Relaxed crystal structures

WMo2B2 (Cmmm), relaxed in r2SCAN:
{"group": "Cmmm", "cell": {"a": 3.101, "b": 11.696, "c": 3.149}, "sites": [["W", "2a", 0, 0, 0], ["B", "4i", 0, 0.2067, 0], ["Mo", "4j", 0, 0.3564, 0.5]]}

Mo3B2 (Cmmm), relaxed in r2SCAN:
{"group": "Cmmm", "cell": {"a": 3.098, "b": 11.696, "c": 3.146}, "sites": [["Mo", "2a", 0, 0, 0], ["B", "4i", 0, 0.207, 0], ["Mo", "4j", 0, 0.3562, 0.5]]}

W2Mo2B3 (Imm2), relaxed in r2SCAN:
{"group": "Imm2", "cell": {"a": 3.11, "b": 3.05, "c": 16.901}, "sites": [["W", "2a", 0, 0, 0.07], ["W", "2b", 0, 0.5, 0.4305], ["Mo", "2a", 0, 0, 0.6756], ["Mo", "2b", 0, 0.5, 0.8234], ["B", "2a", 0, 0, 0.5333], ["B", "2a", 0, 0, 0.2202], ["B", "2b", 0, 0.5, 0.2806]]}

MoFeB (Pnma), no spin, relaxed in r2SCAN:
{"group": "Pnma", "cell": {"a": 5.703, "b": 3.229, "c": 6.612}, "sites": [["Mo", "4c", 0.0257, 0.25, 0.6775], ["Fe", "4c", 0.143, 0.25, 0.0587], ["B", "4c", 0.7734, 0.25, 0.1275]]}

MoCoB (P-62m), relaxed in r2SCAN:
{"group": "P-62m", "cell": {"a": 5.748, "c": 3.209}, "sites": [["Mo", "3g", 0.5857, 0, 0.5], ["Co", "3f", 0.2428, 0, 0], ["B", "2c", "1/3", "2/3", 0], ["B", "1b", 0, 0, 0.5]]}
